Relaxed structures: Bi3Co on amorphous HfSiO4

The learned potential PET-MAD made the oxide and the electrode by melting and quenching. DFT then relaxed the atoms toward forces of 0.1 eV/Å.

A periodic stack of oxide and electrode (Bi31Co10Hf19O76Si19), relaxed in r2SCAN:
155
Lattice="10.5 0 0 0 10.5 0 0 0 26.8685" pbc="T T T"
Hf 5.585 3.759 0.041
Si 1.772 7.94 0.061
O 3.919 0.491 0.153
O 5.688 7.186 0.21
O 8.952 8.931 0.269
O 9.182 1.372 0.525
O 6.231 9.734 0.502
Si 5.386 0.584 0.831
O 4.072 5.181 0.927
O 1.715 9.333 0.901
Hf 2.276 0.945 1.285
Si 5.77 8.368 1.333
O 9.071 6.678 1.414
O 2.038 6.919 1.45
O 0.35 4.471 1.647
O 2.858 2.775 1.655
O 6.377 4.327 1.808
Hf 2.253 4.683 1.911
O 4.311 8.622 1.933
Si 9.42 1.476 2.142
O 5.385 0.977 2.364
O 6.944 8.132 2.378
O 0.541 1.266 2.531
Hf 9.189 4.856 2.588
Hf 8.783 8.701 2.613
O 8.684 0.14 2.684
O 8.898 2.884 2.714
Hf 2.454 8.383 2.809
O 2.753 10.466 3.102
Si 5.939 4.829 3.288
O 5.169 6.272 3.323
O 0.444 8.611 3.36
O 2.347 4.783 3.835
O 7.4 5.123 4.045
O 10.01 5.719 4.123
Hf 4.883 0.212 4.156
O 5.178 3.722 4.151
O 3.194 7.531 4.415
Hf 1.536 1.057 4.494
Si 4.813 7.323 4.571
O 8.787 8.623 4.595
O 5.351 8.853 4.551
Si 10.361 8.811 4.925
O 1.076 2.841 5.019
O 3.421 1.224 5.192
O 6.017 1.221 5.285
Si 1.983 4.171 5.312
O 0.44 10.23 5.432
Si 10.312 6.072 5.694
Hf 4.962 2.8 5.907
O 5.516 6.621 5.857
O 0.338 7.605 5.867
Hf 7.11 5.476 6.024
O 3.274 3.839 6.192
O 1.044 5.167 6.186
O 8.963 5.857 6.557
O 6.412 3.879 6.761
Bi 3.196 8.153 8.312
Bi 5.994 9.349 8.391
Bi 4.944 1.766 9.168
Bi 3.994 5.137 9.286
Bi 1.598 1.137 9.386
Bi 0.801 4.798 9.437
Bi 0.301 8.298 9.5
Bi 8.947 1.986 9.712
Co 2.422 6.783 10.491
Co 2.664 9.379 10.611
Co 4.99 10.187 10.793
Bi 7.686 9.628 10.908
Co 6.784 1.626 11.078
Co 3.314 1.262 11.284
Co 0.637 2.731 11.343
Bi 6.527 4.304 11.429
Bi 4.607 7.759 11.69
Bi 2.576 4.425 12.129
Bi 9.681 4.836 12.264
Bi 1.246 8.063 12.428
Bi 8.867 1.769 12.891
Co 3.442 9.777 12.859
Bi 5.377 0.876 13.194
Bi 1.59 1.122 13.197
Bi 7.697 7.928 13.803
Co 10.097 6.899 14.083
Bi 6.691 3.773 14.455
Co 5.747 9.264 14.848
Bi 1.724 5.673 15.095
Bi 3.171 8.858 15.233
Bi 5.535 6.695 15.842
Bi 10.361 8.857 15.821
Bi 7.673 0.091 15.907
Bi 1.58 2.664 15.887
Bi 8.954 5.519 15.946
Bi 4.446 3.09 16.562
Co 7.862 7.886 16.619
Bi 4.732 0.127 17.144
Bi 9.715 7.421 18.563
Bi 6.683 6.745 18.777
Bi 7.578 9.552 18.901
O 2.033 2.959 20.296
O 4.666 3.914 20.33
O 4.11 1.28 20.466
O 3.069 9.255 20.566
Si 3.585 2.785 20.651
O 7.353 3.426 21.279
O 1.845 6.825 21.381
Si 3.011 7.942 21.442
O 4.508 7.293 21.539
O 9.877 2.468 21.746
Hf 3.595 0.118 21.982
Hf 5.691 3.955 22.025
Hf 1.202 2.666 22.07
O 7.955 0.302 22.341
O 3.545 2.818 22.411
O 1.615 0.687 22.518
Hf 8.174 2.243 22.609
O 6.492 5.902 22.729
Si 1.178 6.163 22.722
O 5.455 10.15 22.7
O 1.428 4.576 22.798
Si 5.043 6.637 22.919
O 10.151 6.612 22.875
O 2.788 8.693 22.933
O 4.213 5.228 22.985
Si 6.99 9.791 23.134
O 7.486 8.266 23.152
O 6.08 2.443 23.353
Hf 8.34 6.492 23.614
O 8.472 4.368 23.803
O 2.129 6.532 24.034
O 3.541 0.475 24.161
O 4.625 7.586 24.174
O 1.411 2.577 24.276
Hf 3.148 4.165 24.328
Si 2.99 7.899 24.427
Hf 1.495 0.373 24.549
Hf 5.262 1.201 24.699
O 8.424 2.015 24.749
O 6.912 10.319 24.739
O 10.114 10.349 24.852
Si 8.543 3.571 25.226
O 4.298 2.863 25.335
O 2.059 8.974 25.281
O 4.801 5.25 25.501
O 8.519 6.783 25.532
Si 0.968 3.083 25.817
O 10.001 3.712 25.916
Hf 8.593 0.157 25.991
O 2.03 4.268 26.061
O 7.346 4.072 26.161
O 3.172 7.25 26.166
O 1.273 1.574 26.424
O 0.394 7.302 26.374
O 6.113 1.702 26.713
Si 4.42 6.298 26.677
Si 9.336 7.357 26.808

A periodic stack of oxide and electrode (Bi31Co10Hf19O76Si19), relaxed in r2SCAN:
155
Lattice="10.5 0 0 0 10.5 0 0 0 27.2551" pbc="T T T"
Hf 1.814 9.881 0.031
O 3.94 0.04 0.095
O 9.367 4.14 0.16
Si 9 9.455 0.438
O 1.987 3.804 0.593
O 8.718 0.557 0.691
Hf 7.597 4.752 0.761
O 5.611 8.225 0.755
O 1.327 1.018 0.882
O 4.396 2.383 1.15
Hf 0.19 4.991 1.26
O 2.701 8.493 1.393
O 7.235 2.723 1.68
Si 7.72 1.147 1.808
O 8.852 8.612 1.802
O 6.364 0.282 1.929
Hf 4.803 9.608 1.876
Hf 2.22 2.355 1.983
O 5.868 5.03 2.046
O 8.869 5.682 2.095
O 3.301 0.462 2.642
O 0.466 3.421 2.612
O 0.727 6.894 2.558
Si 2.088 7.784 2.727
Hf 5.41 3.115 2.836
O 8.582 1.021 3.224
O 3.43 3.514 3.343
Hf 9.164 7.347 3.26
O 3.257 6.943 3.519
Hf 5.371 6.314 3.623
O 5.072 8.69 3.646
O 1.736 9.111 3.707
O 7.195 7.089 3.82
Si 2.394 0.121 3.938
O 1.534 1.52 3.991
O 5.406 1.689 4.146
Hf 10.074 2.67 4.346
O 8.822 9.052 4.45
O 5.868 4.443 4.539
O 8.301 3.453 4.564
Si 8.62 0.151 4.651
O 9.765 6.389 5.111
O 3.293 10.394 5.239
Hf 2.739 3.344 5.267
O 7.186 0.069 5.41
O 9.758 0.987 5.4
Hf 3.685 8.355 5.391
Hf 6.786 8.495 5.406
O 0.724 3.795 5.504
O 5.205 6.996 5.527
Si 7.073 3.865 5.562
Hf 5.284 1.071 6.001
O 2.905 5.08 6.014
O 1.984 7.656 6.117
Hf 1.108 5.931 6.279
O 7.687 5.08 6.445
O 5.213 9.402 6.384
O 3.72 2.224 6.455
O 6.523 2.647 6.45
Si 8.797 6.262 6.499
O 7.95 7.623 6.719
O 10.001 5.966 7.537
Bi 2.39 6.521 9.182
Bi 5.38 7.588 9.167
Bi 1.389 9.919 9.323
Bi 4.547 0.313 9.512
Bi 0.149 2.333 9.495
Bi 7.543 1.296 9.636
Bi 6.482 4.501 9.679
Bi 3.494 3.463 9.757
Bi 8.914 8.656 10.034
Bi 10.036 5.558 10.681
Co 0.928 7.835 10.878
Co 4.275 5.866 11.048
Co 5.565 2.313 11.302
Co 1.928 5.501 11.781
Bi 6.471 7.171 12.05
Co 5.919 4.601 12.203
Bi 3.183 8.054 12.161
Co 3.726 3.849 12.315
Bi 1.069 2.791 12.388
Bi 0.06 9.579 12.575
Bi 3.789 1.175 12.809
Bi 7.255 0.875 12.925
Bi 8.148 3.79 13.05
Co 0.993 7.084 13.279
Co 10.425 4.904 13.373
Co 5.513 2.85 13.811
Bi 9.057 7.073 14.322
Bi 2.488 5.06 14.407
Bi 5.669 5.399 14.795
Bi 1.908 8.341 15.457
Bi 5.115 9.129 15.458
Co 8.195 4.827 15.591
Bi 0.003 3.748 15.862
Bi 4.234 1.707 15.994
Bi 7.256 2.329 15.985
Bi 0.786 0.62 16.183
Bi 8.473 9.729 16.15
Bi 9.576 6.721 17.321
Bi 2.326 6.089 17.54
Bi 6.834 5.29 17.859
Bi 4.997 7.625 18.075
O 0.533 5.4 20.361
O 8.833 7.314 20.698
O 7.521 10.156 20.689
O 3.036 4.047 20.824
O 8.549 4.676 20.759
Si 9.589 5.896 20.996
O 5.409 1.363 21.333
Si 1.799 4.982 21.335
O 6.052 4.193 21.448
O 7.878 2.255 21.467
Si 6.969 0.906 21.55
Si 7.61 3.829 21.756
Hf 4.524 3.102 21.865
O 2.362 6.4 21.903
Hf 7.908 8.616 21.914
O 1.175 4.132 22.597
O 9.905 5.975 22.563
O 6.252 7.884 22.706
O 2.224 8.946 22.66
O 7.257 0.227 23.067
O 2.511 1.993 23.177
Si 2.346 7.412 23.156
O 7.951 4.187 23.315
O 9.233 8.368 23.38
O 3.657 4.2 23.537
Hf 2.678 0.047 23.696
O 5.623 2.617 23.7
Si 2.149 3.507 23.702
Si 9.924 6.963 23.818
O 3.829 7.246 23.876
Si 5.448 7.327 23.993
O 1.04 7.11 24.149
O 4.541 10.32 24.08
O 6.08 5.777 24.218
Hf 6.049 0.889 24.519
Si 7.623 5.119 24.595
O 8.846 6.169 24.832
Hf 4.951 4.04 25.146
O 1.631 3.817 25.191
O 5.853 8.073 25.364
O 1.899 10.244 25.364
O 4.086 2.342 25.827
O 6.995 4.17 25.81
O 3.695 5.102 26.219
O 6.173 1.161 26.503
Si 2.145 4.713 26.487
O 7.844 8.971 26.654
Si 6.627 7.904 26.802
O 1.136 5.88 26.945
Si 4.666 1.466 27.068
O 7.189 6.425 27.056
O 10.482 9.206 27.142
